Relaxed structures from a DFT study of an O vacancy in amorphous In-Zn oxide (In:Zn = 5:1)

They can include metastable forms and reference structures, such as a clean host or a free molecule. Learned potentials proposed many of the starting structures, and made any amorphous part.

A periodic cell (In60O101Zn12, charge +2), relaxed in HSE06:
173
Lattice="13.2382 0 0 0 13.2382 0 0 0 13.2382" pbc="T T T"
In 9.962 10.283 0.041
O 7.354 1.959 0.245
In 13.031 12.112 0.202
In 11.102 1.6 0.365
Zn 7.151 8.266 0.413
In 5.306 1.868 0.57
O 5.949 6.699 0.622
O 2.034 8.175 0.618
O 12.429 8.356 0.6
In 2.277 10.182 0.643
Zn 7.864 13.164 0.721
O 10.451 6.205 0.939
In 5.386 11.1 0.875
In 3.996 7.503 1.032
O 10.308 3.358 1.147
O 11.28 11.39 1.135
O 5.837 13.119 1.142
O 1.497 3.27 1.174
In 3.385 4.209 1.521
In 1.34 1.297 1.597
O 9.467 0.658 1.702
O 12.446 0.679 1.69
In 0.686 6.956 1.662
O 4.2 9.597 1.672
O 7.989 4.669 1.827
O 0.724 10.98 1.751
O 3.873 2.242 2.016
O 2.675 6.047 2.043
O 10.002 9.33 2.079
In 8.423 2.609 2.207
Zn 9.604 7.422 2.177
In 12.169 9.646 2.233
O 7.72 7.918 2.296
O 7.158 11.315 2.264
In 11.068 4.8 2.504
O 13.078 5.162 2.522
In 6.579 6.034 2.63
In 10.954 12.733 2.795
O 6.679 1.871 3.071
O 1.743 0.233 3.241
O 4.851 4.709 3.242
O 4.898 7.391 3.158
In 8.216 9.84 3.254
In 6.168 12.999 3.311
O 13.032 8.031 3.455
O 10.141 6.278 3.716
O 12.171 11.228 3.725
O 10.006 3.436 3.787
In 4.406 9.365 3.8
O 2.302 9.826 3.768
In 1.076 11.504 3.803
In 4.8 2.696 3.855
In 0.747 4.424 4.316
O 4.902 11.327 4.296
In 3.787 6.173 4.432
O 13.227 2.418 4.513
O 9.532 10.907 4.517
O 10.576 0.364 4.647
O 4.621 0.716 4.555
O 2.585 3.289 4.677
Zn 11.739 6.978 4.701
O 6.716 9.332 4.699
O 7.159 5.837 4.791
In 11.24 2.264 4.938
O 1.743 6.262 4.938
In 1.682 1.303 5.047
In 9.124 4.944 5.05
In 1.352 8.447 4.982
O 7.211 12.925 5.181
O 12.309 5.173 5.312
Zn 3.681 12.395 5.419
Zn 7.141 7.644 5.465
O 3.651 8.223 5.482
In 11.338 10.246 5.473
O 1.78 12.405 5.609
O 0.197 10.068 5.704
In 9.195 12.492 5.818
O 8.114 3.268 5.905
O 10.913 8.285 5.859
In 6.266 11.022 5.944
O 5.212 3.015 5.961
Zn 6.547 4.42 6.223
In 5.878 1.017 6.278
O 3.875 5.486 6.611
In 3.274 3.437 6.795
O 2.721 1.469 6.915
O 9.931 5.318 6.906
O 11.176 2.571 6.99
O 4.947 12.452 6.977
O 7.947 7.83 7.133
O 11.211 11.651 7.123
In 1.922 6.122 7.17
O 1.469 8.105 7.226
O 7.982 11.234 7.204
In 0.734 11.295 7.239
O 1.127 4.212 7.267
In 11.937 4.637 7.282
O 9.423 0.584 7.474
In 9.951 7.351 7.525
In 3.56 8.877 7.463
O 5.462 9.819 7.558
In 8.767 2.605 7.685
In 11.535 0.576 7.826
O 0.283 13.226 7.868
O 6.872 1.297 8.046
O 6.654 4.971 8.047
O 2.582 10.711 8.143
O 11.92 6.713 8.202
In 7.524 9.449 8.311
In 2.165 0.622 8.701
In 4.82 5.564 8.72
In 7.967 12.781 8.736
O 9.744 9.14 8.823
O 4.068 7.482 8.882
O 13.092 10.134 8.929
In 4.644 11.426 8.881
O 3.498 3.924 9.016
In 0.127 7.949 8.963
In 11.092 10.683 9.126
In 1.216 4.059 9.425
O 12.258 4.185 9.356
O 1.397 6.175 9.355
O 8.961 3.394 9.577
O 9.377 6.548 9.642
O 4.071 0.11 9.688
Zn 5.709 1.21 9.666
O 6.612 11.466 9.673
O 9.592 11.893 9.742
O 11.457 1.139 9.822
In 7.775 5.28 9.775
O 1.414 2.063 10.006
Zn 11.273 5.865 10.009
O 7.045 8.812 10.222
In 1.797 10.43 10.303
O 3.913 10.092 10.389
O 1.529 12.58 10.353
O 5.832 2.902 10.532
O 5.892 6.102 10.506
O 7.75 0.623 10.574
In 10.917 3.09 10.604
In 5.016 8.236 10.647
O 1.095 8.488 10.741
In 9.758 8.293 10.767
In 0.001 0.869 11.04
O 11.725 7.508 11.013
In 3.888 3.312 11.167
In 9.775 13.214 11.254
In 7.7 2.511 11.443
O 2.099 4.448 11.435
O 11.014 10.052 11.415
In 7.354 10.565 11.383
In 1.96 6.709 11.454
O 10.789 4.891 11.738
In 3.024 13.051 11.803
O 7.725 4.632 11.877
O 9.739 1.956 11.991
Zn 12.762 9.128 11.991
O 3.855 7.219 12.07
O 3.971 1.531 12.239
O 12.505 2.582 12.164
O 11.683 13.151 12.209
O 0.83 10.655 12.267
Zn 5.88 5.432 12.368
O 8.705 8.811 12.493
O 8.596 11.842 12.608
In 0.544 4.01 12.795
Zn 11.737 6.634 12.774
O 6.124 9.723 12.787
O 1.237 0.396 12.93
O 0.413 6.037 12.879
O 4.67 4.042 13.085
O 3.576 11.617 13.133
In 9.248 4.795 13.225

A periodic cell (In60O101Zn12, charge +2), relaxed in r2SCAN:
173
Lattice="13.2382 0 0 0 13.2382 0 0 0 13.2382" pbc="T T T"
In 10.111 10.095 0.052
O 7.388 1.938 0.218
In 13.044 12.17 0.229
O 11.972 8.755 0.301
In 11.134 1.611 0.357
Zn 7.163 8.205 0.402
In 5.344 1.884 0.61
O 5.942 6.665 0.61
O 1.931 8.16 0.64
In 2.255 10.168 0.58
Zn 7.876 13.098 0.719
In 5.39 11.057 0.829
O 10.51 6.243 0.964
In 3.993 7.518 1.03
O 10.32 3.374 1.119
O 11.248 11.438 1.116
O 5.831 13.094 1.079
O 1.483 3.341 1.165
In 3.387 4.21 1.496
In 1.488 1.343 1.582
O 4.172 9.586 1.649
O 9.45 0.661 1.678
O 12.495 0.687 1.676
O 0.731 10.966 1.731
O 8.018 4.682 1.825
In 0.766 6.853 1.784
O 3.771 2.186 1.992
O 2.717 6.057 2.091
In 8.418 2.595 2.16
Zn 9.602 7.415 2.202
O 10.019 9.308 2.176
In 12.186 9.676 2.206
O 7.142 11.295 2.205
O 7.713 7.901 2.286
In 11.067 4.778 2.513
O 13.092 5.099 2.556
In 6.572 6.018 2.616
In 10.954 12.745 2.771
O 6.568 1.905 2.928
O 4.912 7.396 3.15
O 1.757 0.234 3.246
O 4.837 4.692 3.209
In 8.214 9.841 3.23
In 6.118 13.005 3.258
O 13.01 8.006 3.363
O 10.12 6.258 3.722
O 2.304 9.794 3.733
O 12.194 11.245 3.707
O 9.988 3.405 3.776
In 4.421 9.375 3.797
In 1.101 11.5 3.787
In 4.711 2.694 3.856
O 4.882 11.359 4.274
In 0.748 4.397 4.378
In 3.804 6.177 4.441
O 9.527 10.949 4.454
O 10.594 0.382 4.609
O 4.621 0.729 4.566
O 13.22 2.413 4.571
O 2.593 3.279 4.685
Zn 11.723 6.974 4.679
O 6.686 9.352 4.669
O 7.106 5.848 4.786
O 1.733 6.272 4.931
In 11.226 2.268 4.986
In 9.071 4.922 5.01
In 1.364 8.442 4.986
In 1.658 1.274 5.077
O 7.223 12.969 5.094
O 12.284 5.19 5.307
Zn 7.093 7.66 5.437
In 11.319 10.242 5.413
O 3.672 8.225 5.487
Zn 3.703 12.432 5.461
O 1.803 12.378 5.617
O 0.189 10.041 5.673
O 8.026 3.245 5.844
O 10.859 8.275 5.791
In 9.211 12.527 5.765
In 6.295 11.07 5.905
O 5.191 3.046 5.958
In 5.968 1.083 6.247
Zn 6.505 4.456 6.22
O 3.883 5.506 6.616
In 3.272 3.444 6.827
O 2.746 1.458 6.918
O 9.854 5.251 6.913
O 11.135 2.636 7.033
O 11.237 11.636 7.038
O 5.01 12.504 6.971
O 7.891 7.843 7.107
In 1.926 6.144 7.189
O 1.482 8.138 7.226
In 0.701 11.307 7.214
O 8.019 11.305 7.163
O 9.393 0.691 7.34
O 1.134 4.217 7.261
In 11.932 4.66 7.291
In 9.898 7.337 7.47
In 3.57 8.91 7.473
O 5.478 9.857 7.526
In 8.878 2.756 7.62
O 0.259 0.013 7.836
In 11.445 0.505 7.949
O 6.652 4.981 8.044
O 6.88 1.354 8.071
O 11.891 6.743 8.127
O 2.599 10.761 8.134
In 7.518 9.504 8.287
In 2.15 0.621 8.691
In 4.825 5.61 8.739
O 9.697 9.188 8.726
In 8.034 12.868 8.711
O 4.091 7.537 8.92
In 0.097 7.97 8.948
O 13.104 10.147 8.906
In 4.725 11.465 8.864
O 3.493 3.976 9.039
In 11.083 10.69 9.055
O 12.286 4.282 9.379
O 1.387 6.22 9.353
O 10.012 12.387 9.443
In 1.213 4.095 9.46
Zn 5.652 1.314 9.589
O 8.967 3.398 9.587
O 9.378 6.538 9.576
O 6.782 11.371 9.609
O 4.114 0.122 9.686
O 11.723 1.382 9.781
In 7.771 5.266 9.784
Zn 11.279 5.919 9.996
O 1.613 2.121 10.086
O 7.171 8.752 10.226
In 1.85 10.466 10.258
O 1.556 12.61 10.334
O 3.994 10.14 10.377
O 5.832 2.944 10.537
O 5.896 6.13 10.541
O 7.785 0.533 10.621
In 10.944 3.138 10.622
In 5.074 8.264 10.706
In 9.64 8.311 10.676
O 1.096 8.543 10.724
O 11.697 7.611 10.912
In 0.09 0.945 11.074
In 3.826 3.3 11.169
O 10.845 10.167 11.209
In 9.783 13.124 11.337
In 7.726 2.473 11.415
In 7.39 10.512 11.42
O 2.057 4.549 11.499
In 1.926 6.78 11.495
O 10.814 4.968 11.733
Zn 12.689 9.31 11.775
In 3.08 13.06 11.777
O 7.739 4.621 11.881
O 9.772 1.934 11.965
O 3.827 7.303 12.106
O 12.523 2.633 12.198
O 0.82 10.714 12.216
O 11.733 13.179 12.173
O 4.002 1.542 12.267
Zn 5.91 5.386 12.368
O 8.724 8.726 12.53
O 8.645 11.754 12.619
O 6.075 9.615 12.727
In 0.45 4.135 12.85
Zn 11.688 6.856 12.762
O 1.302 0.417 12.927
O 0.321 6.176 12.963
O 4.683 4.032 13.088
O 3.588 11.582 13.085
In 9.279 4.847 13.217

A periodic cell (In60O101Zn12, charge +2), relaxed in r2SCAN:
173
Lattice="13.2382 0 0 0 13.2382 0 0 0 13.2382" pbc="T T T"
In 10.011 10.303 0.038
O 3.645 11.57 0.008
O 1.427 0.446 0.056
O 7.418 2.047 0.145
In 11.226 1.643 0.248
In 13.147 12.268 0.31
Zn 7.215 8.254 0.399
Zn 7.869 0.071 0.486
In 5.405 1.94 0.646
O 5.993 6.713 0.648
O 12.445 8.4 0.619
O 2.084 8.213 0.677
In 2.285 10.229 0.773
O 10.491 6.257 0.871
In 5.458 11.034 0.904
O 5.929 13.105 1.034
O 10.431 3.383 1.07
In 4.042 7.504 1.066
O 11.388 11.411 1.092
O 1.428 3.411 1.164
In 3.376 4.225 1.376
O 9.482 0.703 1.457
In 0.683 7.013 1.614
O 12.451 0.715 1.72
O 8.124 4.667 1.812
O 4.204 9.559 1.824
In 1.425 1.489 1.873
O 3.739 2.202 1.951
O 2.717 6.056 2.099
Zn 9.637 7.459 2.103
O 10.019 9.384 2.096
O 0.84 10.927 2.121
In 8.535 2.593 2.199
O 7.739 7.923 2.311
In 12.181 9.714 2.276
O 7.077 11.211 2.34
In 11.092 4.833 2.461
O 13.066 5.343 2.51
In 6.66 5.984 2.621
In 10.835 12.809 2.665
O 6.607 1.911 2.836
O 4.985 4.627 2.952
In 6.132 13.018 3.222
In 8.236 9.801 3.299
O 4.933 7.289 3.362
O 1.693 0.346 3.517
O 13.085 8.148 3.471
O 10.112 3.439 3.745
O 10.152 6.336 3.67
In 4.735 2.718 3.786
O 11.922 11.331 3.753
In 4.711 9.305 3.863
In 0.702 11.818 4.065
O 0.105 2.669 4.206
In 3.683 5.866 4.232
O 4.851 11.367 4.242
O 10.047 0.613 4.26
In 0.761 4.63 4.271
O 4.625 0.766 4.494
O 2.792 3.85 4.557
O 9.422 10.87 4.649
Zn 11.714 7.059 4.651
In 11.387 2.126 4.837
O 7.216 5.815 4.761
O 6.694 9.304 4.766
In 9.193 4.913 5.002
O 1.762 6.446 4.983
In 1.199 8.479 5.108
O 7.104 12.986 5.103
O 12.336 5.338 5.308
O 3.224 9.031 5.326
Zn 3.627 12.492 5.323
In 1.231 1.272 5.38
Zn 7.173 7.575 5.495
O 0.218 10.239 5.588
In 11.257 10.326 5.569
In 9.069 12.652 5.644
O 12.546 0.514 5.691
O 8.11 3.252 5.82
O 1.808 12.359 5.814
O 5.198 3.089 5.902
O 10.973 8.335 5.875
In 6.213 11.104 5.94
Zn 6.596 4.424 6.198
In 5.849 1.092 6.258
O 3.892 5.669 6.6
In 3.281 3.574 6.728
O 2.622 1.622 6.889
O 11.115 2.703 6.895
O 9.905 5.353 6.891
O 4.896 12.532 6.94
O 7.973 7.899 7.13
O 7.984 11.31 7.126
O 1.149 4.282 7.215
In 11.946 4.69 7.232
In 1.92 6.223 7.215
O 1.403 8.21 7.301
O 11.537 11.55 7.299
O 9.533 0.535 7.366
In 3.477 9.042 7.45
In 0.66 11.326 7.388
In 9.976 7.379 7.524
O 5.444 9.862 7.529
In 11.694 0.583 7.623
In 8.95 2.627 7.562
O 6.983 1.346 7.955
O 6.66 5.112 7.959
O 11.952 6.727 8.197
In 7.564 9.545 8.293
O 2.577 10.821 8.285
O 0.382 13.201 8.39
In 2.372 0.636 8.737
In 4.825 5.703 8.654
In 8.04 12.823 8.67
O 9.801 9.16 8.808
O 4.038 7.621 8.875
In 4.681 11.49 8.89
O 3.528 4.01 8.952
In 0.094 7.966 9.133
O 13.18 10.138 9.108
O 12.324 4.183 9.302
In 11.155 10.687 9.257
In 1.276 4.069 9.391
O 1.413 6.215 9.385
O 8.995 3.416 9.505
O 4.237 0.217 9.595
Zn 5.838 1.302 9.592
O 9.412 6.534 9.624
O 6.681 11.447 9.582
O 11.362 1.114 9.668
In 7.775 5.285 9.702
O 9.521 11.802 9.79
O 1.552 2.09 10.023
Zn 11.3 5.86 9.974
O 7.19 8.831 10.229
O 5.927 3.051 10.374
In 1.9 10.48 10.432
O 7.757 0.646 10.53
In 10.961 3.087 10.501
O 5.91 6.189 10.468
O 4.033 10.164 10.466
O 1.74 12.621 10.579
In 0.003 0.766 10.7
In 5.09 8.302 10.667
In 9.721 8.285 10.749
O 11.779 7.541 10.939
O 1.172 8.536 10.885
In 3.972 3.321 11.086
In 9.852 0.005 11.179
In 7.407 10.632 11.348
In 7.753 2.574 11.356
O 2.186 4.469 11.427
O 11.063 10.048 11.427
In 2.044 6.711 11.463
O 10.901 4.886 11.704
O 7.761 4.709 11.831
O 9.796 1.979 11.918
O 12.593 2.509 11.98
O 3.933 7.237 12.113
Zn 12.813 9.193 12.052
O 11.824 13.138 12.101
In 3.069 13.154 12.093
O 4.224 1.547 12.174
Zn 5.906 5.502 12.326
O 0.856 10.712 12.451
O 8.793 8.759 12.561
O 8.648 11.862 12.586
In 0.534 3.998 12.677
Zn 11.786 6.665 12.71
O 6.171 9.689 12.749
O 0.453 6.054 12.84
O 4.736 4.07 13.024
In 9.312 4.801 13.167

A periodic cell (In60O101Zn12, charge +2), relaxed in HSE06:
173
Lattice="13.2382 0 0 0 13.2382 0 0 0 13.2382" pbc="T T T"
In 10.002 10.332 0.021
O 3.635 11.569 0.034
O 1.42 0.414 0.079
O 7.393 2.034 0.125
In 11.221 1.663 0.234
In 13.127 12.26 0.274
Zn 7.202 8.269 0.411
Zn 7.87 0.069 0.484
In 5.387 1.911 0.596
O 12.462 8.38 0.64
O 5.975 6.718 0.652
O 2.083 8.226 0.747
In 2.275 10.231 0.78
O 10.481 6.243 0.876
In 5.438 11.049 0.953
O 10.421 3.385 1.08
In 4.034 7.51 1.053
O 11.387 11.416 1.084
O 5.926 13.106 1.056
O 1.464 3.383 1.157
In 3.405 4.205 1.39
O 9.486 0.713 1.452
In 0.688 6.999 1.631
O 12.442 0.729 1.687
O 8.109 4.664 1.799
O 4.208 9.553 1.844
In 1.407 1.474 1.862
O 3.792 2.2 1.948
O 2.749 6.038 2.069
Zn 9.651 7.462 2.117
O 10.015 9.396 2.071
O 0.836 10.927 2.116
In 8.533 2.601 2.19
O 7.751 7.927 2.309
In 12.182 9.714 2.264
O 7.088 11.231 2.355
In 11.096 4.831 2.464
O 13.07 5.336 2.537
In 6.661 5.992 2.624
In 10.861 12.835 2.651
O 6.662 1.895 2.874
O 5.008 4.617 2.961
In 6.158 13.027 3.236
In 8.241 9.815 3.295
O 4.941 7.279 3.387
O 1.636 0.368 3.516
O 13.089 8.161 3.478
O 10.175 6.329 3.673
O 11.929 11.338 3.737
In 4.791 2.706 3.775
O 10.117 3.457 3.759
In 4.715 9.293 3.873
In 0.712 11.802 4.045
In 3.69 5.847 4.21
O 4.863 11.352 4.247
O 10.072 0.599 4.259
O 0.072 2.696 4.277
In 0.762 4.636 4.306
O 4.646 0.761 4.483
O 2.796 3.86 4.542
Zn 11.708 7.072 4.681
O 9.427 10.861 4.66
O 7.233 5.821 4.758
O 6.702 9.307 4.758
In 11.359 2.137 4.876
In 9.191 4.924 5.009
O 1.798 6.456 4.965
In 1.212 8.475 5.1
O 7.111 12.974 5.115
O 3.225 9.04 5.328
Zn 3.635 12.486 5.32
In 1.197 1.264 5.389
O 12.406 5.402 5.38
Zn 7.177 7.579 5.504
O 0.231 10.234 5.573
In 11.273 10.338 5.554
In 9.07 12.646 5.631
O 12.522 0.544 5.731
O 1.8 12.355 5.781
O 5.205 3.063 5.9
O 8.134 3.28 5.858
O 10.971 8.365 5.893
In 6.216 11.097 5.94
Zn 6.599 4.415 6.215
In 5.846 1.068 6.259
O 3.904 5.632 6.598
In 3.281 3.555 6.703
O 2.594 1.621 6.88
O 11.084 2.735 6.911
O 9.921 5.429 6.861
O 4.9 12.519 6.931
O 7.975 7.927 7.138
O 7.966 11.297 7.139
O 1.193 4.286 7.215
In 11.908 4.72 7.249
In 1.951 6.214 7.193
O 9.539 0.525 7.342
O 1.412 8.184 7.282
O 11.558 11.533 7.287
In 3.471 9.051 7.441
In 0.66 11.326 7.369
In 9.969 7.423 7.538
O 5.431 9.873 7.533
In 11.687 0.57 7.64
In 8.943 2.597 7.581
O 6.991 1.312 7.941
O 6.663 5.118 7.976
O 11.925 6.768 8.235
In 7.53 9.541 8.312
O 2.563 10.809 8.271
O 0.389 13.181 8.382
In 4.82 5.67 8.649
In 2.36 0.641 8.734
In 8.059 12.802 8.667
O 4.033 7.594 8.819
O 9.766 9.181 8.854
In 4.69 11.484 8.892
O 3.539 3.985 8.955
In 0.124 7.962 9.104
O 13.178 10.121 9.091
In 11.167 10.674 9.241
O 12.323 4.21 9.294
In 1.279 4.069 9.365
O 1.419 6.21 9.373
O 8.995 3.43 9.498
O 4.226 0.205 9.55
Zn 5.847 1.275 9.581
O 6.694 11.459 9.616
O 11.389 1.162 9.653
In 7.771 5.303 9.712
O 9.392 6.562 9.65
O 9.619 11.882 9.732
O 1.519 2.092 9.992
Zn 11.289 5.878 9.988
O 7.062 8.832 10.217
O 5.921 3.004 10.396
O 4.003 10.155 10.439
In 1.882 10.481 10.414
O 7.795 0.661 10.502
In 10.965 3.106 10.496
O 5.872 6.153 10.47
In 5.022 8.269 10.617
O 1.726 12.623 10.59
In 13.232 0.783 10.685
In 9.777 8.292 10.774
O 1.172 8.528 10.864
O 11.781 7.533 10.99
In 3.975 3.313 11.075
In 9.847 0.019 11.176
In 7.76 2.573 11.344
O 2.184 4.456 11.397
In 2.022 6.692 11.441
O 11.071 10.051 11.434
In 7.361 10.581 11.376
O 10.877 4.88 11.702
O 7.768 4.701 11.829
O 9.804 1.988 11.907
O 12.6 2.527 11.99
O 3.883 7.267 12.1
Zn 12.819 9.169 12.06
In 3.038 13.13 12.111
O 11.825 13.157 12.082
O 4.17 1.531 12.16
Zn 5.914 5.482 12.338
O 8.75 8.83 12.504
O 0.859 10.702 12.452
O 8.639 11.864 12.55
In 0.583 3.975 12.675
Zn 11.802 6.624 12.734
O 6.164 9.723 12.818
O 0.475 6.027 12.853
O 4.72 4.053 13.009
In 9.308 4.794 13.171

A periodic cell (In60O101Zn12, charge +2), relaxed in r2SCAN:
173
Lattice="13.2382 0 0 0 13.2382 0 0 0 13.2382" pbc="T T T"
In 10.134 10.146 0.009
O 7.373 2.016 0.212
In 13.04 12.207 0.214
In 11.113 1.633 0.326
Zn 7.187 8.281 0.337
O 12.022 8.761 0.313
In 5.332 1.923 0.58
O 5.955 6.744 0.565
O 1.944 8.212 0.614
In 2.268 10.224 0.565
In 5.409 11.111 0.756
Zn 7.897 13.062 0.767
O 10.514 6.289 0.91
In 3.995 7.56 0.992
O 1.456 3.384 1.091
O 10.325 3.414 1.071
O 11.252 11.474 1.113
O 5.826 13.143 1.059
In 3.36 4.26 1.446
In 1.467 1.392 1.539
O 4.201 9.637 1.597
O 9.446 0.708 1.683
O 12.479 0.734 1.657
In 0.754 6.906 1.73
O 0.728 11.007 1.714
O 8.025 4.744 1.779
O 3.754 2.244 1.95
In 8.396 2.653 2.115
O 2.704 6.102 2.068
Zn 9.597 7.465 2.143
O 7.713 7.97 2.239
O 10.026 9.356 2.155
In 12.183 9.718 2.202
O 7.188 11.381 2.166
In 11.058 4.833 2.463
O 13.084 5.153 2.51
In 6.577 6.08 2.57
In 10.944 12.787 2.772
O 6.557 1.954 2.911
O 4.905 7.442 3.108
O 1.757 0.282 3.2
O 4.836 4.749 3.16
In 8.227 9.899 3.199
In 6.1 13.06 3.233
O 13.02 8.051 3.343
O 9.966 3.459 3.717
O 10.115 6.313 3.674
In 4.418 9.417 3.748
O 2.305 9.856 3.706
O 12.186 11.299 3.703
In 4.711 2.755 3.81
In 1.091 11.557 3.76
O 4.886 11.403 4.219
In 0.744 4.45 4.325
In 3.783 6.221 4.391
O 4.571 0.78 4.52
O 0 2.453 4.517
O 9.528 11.021 4.452
O 10.608 0.428 4.636
O 2.595 3.346 4.641
Zn 11.719 7.018 4.634
O 6.688 9.397 4.62
O 7.112 5.891 4.743
In 11.237 2.345 4.891
O 1.713 6.321 4.903
In 1.694 1.329 5.027
In 9.078 4.973 4.979
In 1.357 8.499 4.957
O 7.183 13.03 5.087
O 12.25 5.199 5.239
Zn 7.101 7.706 5.393
O 3.656 8.268 5.44
In 11.313 10.311 5.425
Zn 3.68 12.443 5.393
O 1.789 12.433 5.583
O 0.183 10.1 5.657
O 8.048 3.29 5.821
O 10.881 8.329 5.759
In 9.162 12.603 5.75
O 5.187 3.106 5.909
In 6.267 11.096 5.874
In 5.869 1.116 6.231
Zn 6.517 4.498 6.178
O 3.861 5.569 6.591
In 3.269 3.512 6.785
O 2.781 1.518 6.873
O 9.87 5.31 6.866
O 4.959 12.523 6.926
O 11.139 2.647 6.957
O 7.907 7.878 7.059
O 7.99 11.326 7.114
O 11.268 11.715 7.094
O 1.11 4.262 7.215
In 11.925 4.689 7.236
In 1.892 6.193 7.154
O 1.466 8.187 7.207
In 0.7 11.355 7.203
O 9.413 0.654 7.432
In 9.922 7.375 7.435
In 3.564 8.931 7.437
O 5.469 9.875 7.484
In 8.79 2.708 7.612
O 0.309 0.096 7.782
In 11.54 0.635 7.761
O 6.859 1.399 8.011
O 6.633 5.022 8.005
O 11.915 6.742 8.092
O 2.592 10.793 8.1
In 7.539 9.536 8.24
In 2.189 0.685 8.655
In 4.813 5.66 8.709
O 9.756 9.185 8.676
In 7.931 12.874 8.682
In 4.656 11.493 8.824
O 4.083 7.585 8.909
In 0.068 8.008 8.947
O 13.101 10.202 8.896
O 3.472 4.017 9.004
In 11.069 10.754 9.073
O 12.254 4.226 9.315
O 1.366 6.25 9.326
In 1.2 4.128 9.412
O 8.951 3.424 9.546
O 9.387 6.559 9.544
O 6.64 11.441 9.568
O 4.103 0.18 9.66
Zn 5.715 1.307 9.656
In 7.767 5.308 9.733
O 9.501 11.921 9.699
O 11.468 1.163 9.77
O 1.474 2.135 9.999
Zn 11.272 5.902 9.957
O 7.219 8.84 10.188
In 1.83 10.5 10.237
O 1.543 12.648 10.285
O 3.956 10.171 10.359
O 5.83 3.026 10.487
O 5.91 6.202 10.497
O 7.653 0.636 10.571
In 10.909 3.114 10.558
In 9.674 8.338 10.638
In 5.096 8.339 10.679
O 1.094 8.573 10.71
O 11.723 7.589 10.862
In 0.023 0.912 10.995
In 3.852 3.375 11.143
O 10.961 10.141 11.216
In 9.768 13.205 11.247
In 7.46 10.647 11.314
In 7.696 2.549 11.42
O 2.05 4.562 11.448
In 1.942 6.803 11.447
O 10.835 4.946 11.688
In 3.055 13.115 11.747
O 7.741 4.691 11.841
Zn 12.736 9.324 11.791
O 9.733 1.963 11.942
O 12.494 2.623 12.103
O 3.84 7.336 12.066
O 4.001 1.597 12.218
O 0.843 10.765 12.205
O 11.702 13.187 12.161
Zn 5.91 5.466 12.329
O 8.789 8.734 12.504
O 6.144 9.714 12.642
O 8.668 11.821 12.608
Zn 11.71 6.894 12.723
In 0.41 4.145 12.761
O 1.276 0.462 12.886
O 0.34 6.192 12.914
O 4.682 4.105 13.054
O 3.588 11.65 13.062
In 9.291 4.892 13.165
